Relaxed surfaces of IrNiSb2 (P-3m1)

Miller indices refer to the conventional cell with roughly a = 4.0 Å, c = 5.3 Å. A slab's termination, or an adsorbate's site, needn't be the most stable one. Unless it was free, the lattice is the bulk crystal's, which may come from another functional.

A (10-10) slab (3 Ir, 3 Ni and 6 Sb atoms), relaxed in RPBE:
12
Lattice="4.0842 0 0 0 5.345 0 0 0 23.752" pbc="T T F"
Sb 0 3.913 7.292
Ni 2.042 2.607 8.478
Ir 2.042 5.254 8.462
Sb 0 1.347 9.45
Sb 2.042 3.979 10.743
Ir 0 0 11.876
Ni 0 2.672 11.876
Sb 2.042 1.366 13.009
Sb 0 3.998 14.302
Ir 2.042 0.091 15.29
Ni 2.042 2.738 15.274
Sb 0 1.432 16.46

A (10-10) slab with H added as an adsorbate (1 H, 6 Ir, 6 Ni and 12 Sb atoms), relaxed in RPBE with the first 16 atoms held:
25
Lattice="4.0842 5.345 0 -4.0842 5.345 0 0 0 23.752" pbc="T T F"
Sb 0 3.913 6.042
Sb 0 9.258 6.042
Ir -2.042 5.254 7.212
Ir 2.042 5.254 7.212
Ni -2.042 7.952 7.228
Ni 2.042 7.952 7.228
Sb 0 1.347 8.2
Sb 0 6.692 8.2
Sb -2.042 3.979 9.493
Sb 2.042 3.979 9.493
Ir 0 0 10.626
Ni 0 2.672 10.626
Ir 0 5.345 10.626
Ni 0 8.017 10.626
Sb -2.042 6.711 11.759
Sb 2.042 6.711 11.759
Sb 0.018 3.987 13.017
Sb -0.017 9.332 13.017
Ni 2.042 2.686 14.021
Ir 2.043 5.433 14.04
Ni -2.042 2.742 14.116
Ir -2.042 5.392 14.148
Sb -0.01 1.387 15.249
H -2.039 4.087 15.238
Sb 0.011 6.732 15.249
